Relaxed structures from a DFT study of Si on Hf's site next to interstitial N in HfO2 (P21/c)

They can include metastable forms, forms that only their symmetry keeps from distorting, and reference structures, such as a clean host or a free molecule. Many lattices were held, and may come from another functional. Learned potentials proposed many of the starting structures, and made any amorphous part.

A supercell with the defect (31 Hf, 1 N, 64 O and 1 Si atoms, charge +1), relaxed in r2SCAN:
97
Lattice="1.7293 0 -10.4475 9.3624 0 5.2101 -5.1136 -10.3633 0.0068" pbc="T T T"
O -1.319 -8.645 -9.657
Hf 0.477 -2.465 -9.317
Hf -2.507 -10.164 -8.918
N 2.92 -3.968 -8.677
O -0.738 -6.054 -8.594
O 4.349 -0.878 -8.631
O 1.067 -8.941 -7.924
O 1.707 -6.387 -7.747
O 0.693 -3.683 -7.674
O 1.577 -1.283 -7.729
O 3.494 -4.063 -7.308
O -1.73 -9.469 -7.049
Hf 5.166 -5.391 -6.746
Hf -0.065 -5.328 -6.702
Hf 5.065 -0.221 -6.739
Hf 2.209 -7.989 -6.252
Hf 2.089 -2.771 -6.316
Hf 7.329 -2.788 -6.298
O -1.201 -6.93 -6.016
O 3.885 -6.784 -5.995
O 3.855 -1.664 -6.005
O 5.747 -9.09 -5.357
O 5.73 -3.937 -5.362
O 0.641 -9.122 -5.322
O 0.601 -3.934 -5.226
O 1.105 -6.445 -5.123
O 6.261 -6.434 -5.134
O 1.105 -1.272 -5.117
O 6.203 -1.283 -5.118
O 2.995 -3.59 -4.575
O -2.181 -8.664 -4.407
O 2.966 -8.659 -4.437
O 8.041 -3.473 -4.418
Hf 4.632 -2.391 -4.169
Hf -0.469 -7.561 -4.127
Hf 4.674 -7.541 -4.135
Hf -0.483 -2.365 -4.12
Hf -3.348 -10.167 -3.689
Hf 1.771 -10.182 -3.71
Hf 1.759 -4.974 -3.692
Hf 6.877 -4.964 -3.693
O 3.459 -6.095 -3.383
O -1.629 -6.027 -3.432
O 3.435 -0.944 -3.376
O 8.604 -0.898 -3.433
O 5.294 -3.85 -2.756
O 0.192 -9.052 -2.728
O 5.304 -9.025 -2.74
O 0.197 -3.848 -2.728
O 0.662 -6.519 -2.467
O 5.793 -6.523 -2.521
O 0.663 -1.342 -2.495
O 5.785 -1.335 -2.51
O -2.601 -9.5 -1.8
O 2.52 -9.483 -1.838
O 2.524 -4.267 -1.84
O 7.512 -4.391 -1.736
Hf 9.329 -0.233 -1.569
Hf 4.223 -5.39 -1.537
Hf -0.899 -5.327 -1.53
Hf 4.219 -0.237 -1.521
Hf 1.345 -8.019 -1.127
Hf 6.454 -7.99 -1.107
Hf 1.285 -2.807 -1.104
Hf 6.427 -2.796 -1.103
O -2.015 -6.904 -0.804
O 3.036 -6.883 -0.789
O 3.041 -1.738 -0.753
O 8.15 -1.721 -0.809
O -0.332 -3.815 -0.236
O -0.238 -9.072 -0.111
O 4.869 -9.118 -0.125
O 4.872 -3.909 -0.124
O 5.362 -6.44 0.098
O 0.276 -1.261 0.121
O 5.372 -1.222 0.111
O 0.341 -6.374 0.213
O 2.09 -8.648 0.77
O 2.165 -3.562 0.826
O 7.154 -3.416 0.824
Hf 3.845 -7.621 1.034
Hf -1.397 -7.581 1.074
Hf 3.864 -2.328 1.108
Hf 0.901 -10.105 1.541
Hf 6.016 -4.951 1.49
Si 0.999 -5.745 1.577
O 7.722 -0.837 1.808
O 2.532 -6.181 1.854
O 4.465 -9.033 2.488
O 4.452 -3.843 2.485
O 4.89 -6.51 2.696
O 4.939 -1.301 2.724
O 1.667 -9.434 3.407
O 6.724 -4.327 3.403
Hf 8.462 -0.225 3.71
Hf 5.586 -7.998 4.106
O 7.273 -1.685 4.427

A supercell with the defect (31 Hf, 1 N, 64 O and 1 Si atoms, charge +1), relaxed in HSE06:
97
Lattice="1.7293 0 -10.4475 9.3624 0 5.2101 -5.1136 -10.3633 0.0068" pbc="T T T"
O -1.309 -8.661 -9.677
Hf 0.473 -2.47 -9.318
Hf -2.505 -10.164 -8.918
O -0.746 -6.07 -8.577
O 4.342 -0.885 -8.617
O 1.08 -8.939 -7.934
O 1.702 -6.381 -7.737
O 0.702 -3.678 -7.669
O 1.571 -1.28 -7.724
O 3.498 -4.042 -7.343
O -1.718 -9.451 -7.067
Hf 5.162 -5.394 -6.745
Hf -0.068 -5.32 -6.704
Hf 5.058 -0.221 -6.738
Hf 2.214 -7.99 -6.252
Hf 2.088 -2.766 -6.311
Hf 7.331 -2.788 -6.297
O -1.214 -6.909 -5.996
O 3.878 -6.771 -5.978
O 3.846 -1.652 -5.989
O 5.757 -9.089 -5.366
O 5.739 -3.937 -5.371
O 0.654 -9.122 -5.331
O 0.61 -3.932 -5.227
O 1.096 -6.447 -5.116
O 6.25 -6.436 -5.129
O 1.095 -1.275 -5.112
O 6.191 -1.287 -5.109
O 3.001 -3.6 -4.588
O 2.977 -8.673 -4.455
O -2.168 -8.682 -4.426
O 8.05 -3.492 -4.434
Hf 4.627 -2.392 -4.168
Hf -0.474 -7.557 -4.128
Hf 4.67 -7.539 -4.135
Hf -3.341 -10.166 -3.689
Hf 1.774 -10.182 -3.711
Hf 1.762 -4.973 -3.692
Hf 6.88 -4.965 -3.692
O 3.449 -6.107 -3.367
O -1.643 -6.043 -3.415
O 3.426 -0.959 -3.36
O 8.593 -0.913 -3.415
O 5.303 -3.852 -2.764
O 0.205 -9.052 -2.737
O 5.316 -9.025 -2.748
O 0.205 -3.851 -2.733
O 0.651 -6.517 -2.46
O 5.782 -6.52 -2.515
O 0.651 -1.342 -2.487
O 5.775 -1.332 -2.501
O 2.531 -9.467 -1.859
O 2.529 -4.255 -1.851
O -2.59 -9.485 -1.818
O 7.521 -4.374 -1.755
Hf 9.323 -0.234 -1.572
Hf 4.216 -5.391 -1.536
Hf -0.906 -5.323 -1.534
Hf 4.213 -0.24 -1.52
Hf 1.35 -8.022 -1.13
Hf 6.46 -7.989 -1.107
Hf 1.284 -2.807 -1.103
Hf 6.43 -2.796 -1.101
O -2.025 -6.888 -0.788
O 3.027 -6.872 -0.774
O 8.139 -1.703 -0.791
O 3.031 -1.726 -0.737
O -0.332 -3.809 -0.248
O -0.229 -9.071 -0.121
O 4.881 -9.116 -0.132
O 4.88 -3.908 -0.131
O 5.35 -6.442 0.104
O 0.262 -1.262 0.127
O 5.359 -1.224 0.12
O 0.334 -6.384 0.225
O 2.103 -8.673 0.748
O 2.158 -3.562 0.829
O 7.165 -3.434 0.805
Hf 3.842 -7.627 1.03
Hf -1.404 -7.584 1.07
Hf 8.874 -2.365 1.091
Hf 3.854 -2.327 1.111
Hf 0.905 -10.104 1.54
Hf 6.016 -4.95 1.489
Si 0.997 -5.756 1.583
N 1.213 -3.991 1.769
O 7.708 -0.858 1.829
O 2.521 -6.211 1.873
O 4.478 -9.036 2.479
O 4.46 -3.847 2.478
O 4.879 -6.509 2.705
O 4.925 -1.302 2.732
O 1.676 -9.42 3.39
O 6.733 -4.307 3.383
Hf 8.454 -0.228 3.712
Hf 5.588 -8.001 4.104
O 7.258 -1.668 4.447

A supercell with the defect (31 Hf, 1 N, 64 O and 1 Si atoms, charge +1), relaxed in PBEsol:
97
Lattice="1.7293 0 -10.4475 9.3624 0 5.2101 -5.1136 -10.3633 0.0068" pbc="T T T"
O -1.319 -8.644 -9.657
Hf 0.483 -2.463 -9.317
Hf -2.509 -10.159 -8.919
N 2.927 -3.948 -8.668
O -0.743 -6.053 -8.594
O 4.352 -0.871 -8.634
O 1.068 -8.943 -7.922
O 1.696 -6.395 -7.747
O 0.691 -3.69 -7.675
O 1.576 -1.285 -7.732
O 3.498 -4.063 -7.309
O -1.73 -9.471 -7.049
Hf 5.171 -5.397 -6.745
Hf -0.064 -5.335 -6.702
Hf 5.067 -0.226 -6.74
Hf 2.207 -7.995 -6.253
Hf 2.085 -2.775 -6.318
Hf 7.327 -2.794 -6.298
O -1.204 -6.932 -6.016
O 3.884 -6.788 -5.998
O 3.855 -1.668 -6.008
O 5.747 -9.093 -5.355
O 5.731 -3.939 -5.357
O 0.641 -9.124 -5.32
O 0.601 -3.934 -5.227
O 1.104 -6.443 -5.124
O 6.261 -6.435 -5.136
O 1.105 -1.27 -5.121
O 6.203 -1.283 -5.121
O 2.994 -3.586 -4.574
O -2.181 -8.661 -4.406
O 2.967 -8.658 -4.436
O 8.044 -3.473 -4.418
Hf 4.634 -2.385 -4.169
Hf -0.467 -7.556 -4.127
Hf 4.677 -7.536 -4.136
Hf -0.481 -2.36 -4.121
Hf -3.351 -10.161 -3.69
Hf 1.769 -10.178 -3.711
Hf 1.757 -4.97 -3.692
Hf 6.874 -4.959 -3.693
O 3.46 -6.09 -3.386
O -1.629 -6.024 -3.433
O 3.434 -0.941 -3.378
O 8.603 -0.898 -3.435
O 5.293 -3.848 -2.752
O 0.192 -9.051 -2.727
O 5.305 -9.024 -2.738
O 0.197 -3.847 -2.728
O 0.662 -6.521 -2.471
O 5.792 -6.524 -2.522
O 0.663 -1.344 -2.498
O 5.784 -1.336 -2.514
O -2.601 -9.503 -1.8
O 2.52 -9.487 -1.838
O 2.522 -4.272 -1.835
O 7.512 -4.392 -1.737
Hf 9.33 -0.239 -1.57
Hf 4.226 -5.395 -1.537
Hf -0.896 -5.333 -1.53
Hf 4.221 -0.242 -1.521
Hf 1.342 -8.025 -1.127
Hf 6.451 -7.995 -1.107
Hf 1.283 -2.81 -1.106
Hf 6.424 -2.801 -1.104
O -2.018 -6.907 -0.806
O 3.036 -6.886 -0.791
O 3.043 -1.742 -0.755
O 8.149 -1.724 -0.811
O -0.326 -3.82 -0.231
O -0.238 -9.074 -0.11
O 4.868 -9.12 -0.123
O 4.872 -3.91 -0.121
O 5.361 -6.438 0.095
O 0.277 -1.261 0.118
O 5.375 -1.22 0.108
O 0.332 -6.377 0.202
O 2.089 -8.644 0.772
O 2.161 -3.54 0.836
O 7.155 -3.415 0.822
Hf 3.848 -7.617 1.034
Hf -1.397 -7.577 1.074
Hf 3.869 -2.323 1.109
Hf 0.898 -10.1 1.541
Hf 6.014 -4.946 1.49
Si 0.993 -5.734 1.574
O 7.722 -0.835 1.807
O 2.539 -6.173 1.852
O 4.464 -9.032 2.49
O 4.453 -3.841 2.489
O 4.892 -6.512 2.694
O 4.942 -1.303 2.723
O 1.668 -9.439 3.409
O 6.726 -4.329 3.402
Hf 8.464 -0.231 3.71
Hf 5.584 -8.004 4.105
O 7.275 -1.691 4.428

A supercell with the defect (31 Hf, 1 N, 64 O and 1 Si atoms, charge +1), relaxed in RPBE:
97
Lattice="1.7293 0 -10.4475 9.3624 0 5.2101 -5.1136 -10.3633 0.0068" pbc="T T T"
O -1.339 -8.613 -9.623
Hf 0.482 -2.466 -9.317
Hf -2.508 -10.161 -8.919
N 2.911 -3.94 -8.666
O 4.366 -0.855 -8.661
O -0.723 -6.02 -8.624
O 1.05 -8.938 -7.912
O 1.71 -6.393 -7.755
O 0.679 -3.689 -7.675
O 1.587 -1.29 -7.736
O 3.489 -4.083 -7.287
O -1.751 -9.501 -7.019
Hf 5.173 -5.393 -6.749
Hf -0.067 -5.336 -6.699
Hf 5.071 -0.221 -6.742
Hf 2.203 -7.988 -6.252
Hf 2.086 -2.777 -6.318
Hf 7.327 -2.791 -6.3
O -1.174 -6.972 -6.053
O 3.894 -6.8 -6.019
O 3.869 -1.687 -6.031
O 5.718 -3.941 -5.353
O 0.625 -9.126 -5.312
O 5.734 -9.093 -5.349
O 0.586 -3.938 -5.221
O 1.118 -6.44 -5.13
O 6.277 -6.431 -5.143
O 1.119 -1.268 -5.123
O 6.218 -1.279 -5.129
O 2.986 -3.577 -4.557
O -2.204 -8.63 -4.372
O 2.948 -8.634 -4.409
O 8.021 -3.44 -4.389
Hf 4.637 -2.389 -4.172
Hf -0.464 -7.563 -4.127
Hf 4.679 -7.541 -4.138
Hf -0.481 -2.362 -4.12
Hf -3.355 -10.166 -3.687
Hf 1.769 -10.182 -3.71
Hf 1.755 -4.975 -3.689
Hf 6.875 -4.961 -3.694
O -1.603 -5.993 -3.468
O 8.624 -0.87 -3.466
O 3.475 -6.073 -3.407
O 3.448 -0.921 -3.402
O 0.175 -9.05 -2.719
O 5.289 -9.023 -2.731
O 0.183 -3.843 -2.719
O 5.283 -3.846 -2.747
O 0.676 -6.524 -2.476
O 5.808 -6.529 -2.531
O 0.678 -1.346 -2.503
O 5.799 -1.339 -2.521
O -2.622 -9.53 -1.767
O 2.499 -9.513 -1.806
O 2.513 -4.287 -1.819
O 7.49 -4.425 -1.698
Hf 9.334 -0.236 -1.569
Hf 4.23 -5.391 -1.539
Hf -0.894 -5.331 -1.527
Hf 4.222 -0.236 -1.521
Hf 1.34 -8.019 -1.123
Hf 6.449 -7.992 -1.107
Hf 1.283 -2.811 -1.102
Hf 6.425 -2.797 -1.103
O -1.994 -6.937 -0.834
O 3.052 -6.907 -0.817
O 3.057 -1.76 -0.778
O 8.168 -1.751 -0.838
O -0.334 -3.831 -0.215
O -0.252 -9.076 -0.1
O 4.855 -9.126 -0.118
O 4.86 -3.913 -0.116
O 5.377 -6.436 0.088
O 0.292 -1.261 0.114
O 5.39 -1.217 0.1
O 0.348 -6.361 0.193
O 2.069 -8.613 0.802
O 2.169 -3.561 0.834
O 7.129 -3.377 0.862
Hf 3.848 -7.618 1.034
Hf -1.39 -7.574 1.077
Hf 3.875 -2.327 1.104
Hf 0.897 -10.101 1.543
Hf 6.016 -4.952 1.49
Si 1.001 -5.724 1.569
O 2.552 -6.148 1.825
O 7.746 -0.8 1.775
O 4.448 -9.028 2.498
O 4.443 -3.836 2.493
O 4.907 -6.513 2.685
O 4.958 -1.302 2.716
O 1.651 -9.459 3.437
O 6.702 -4.368 3.439
Hf 8.469 -0.225 3.708
Hf 5.586 -7.997 4.107
O 7.295 -1.717 4.391
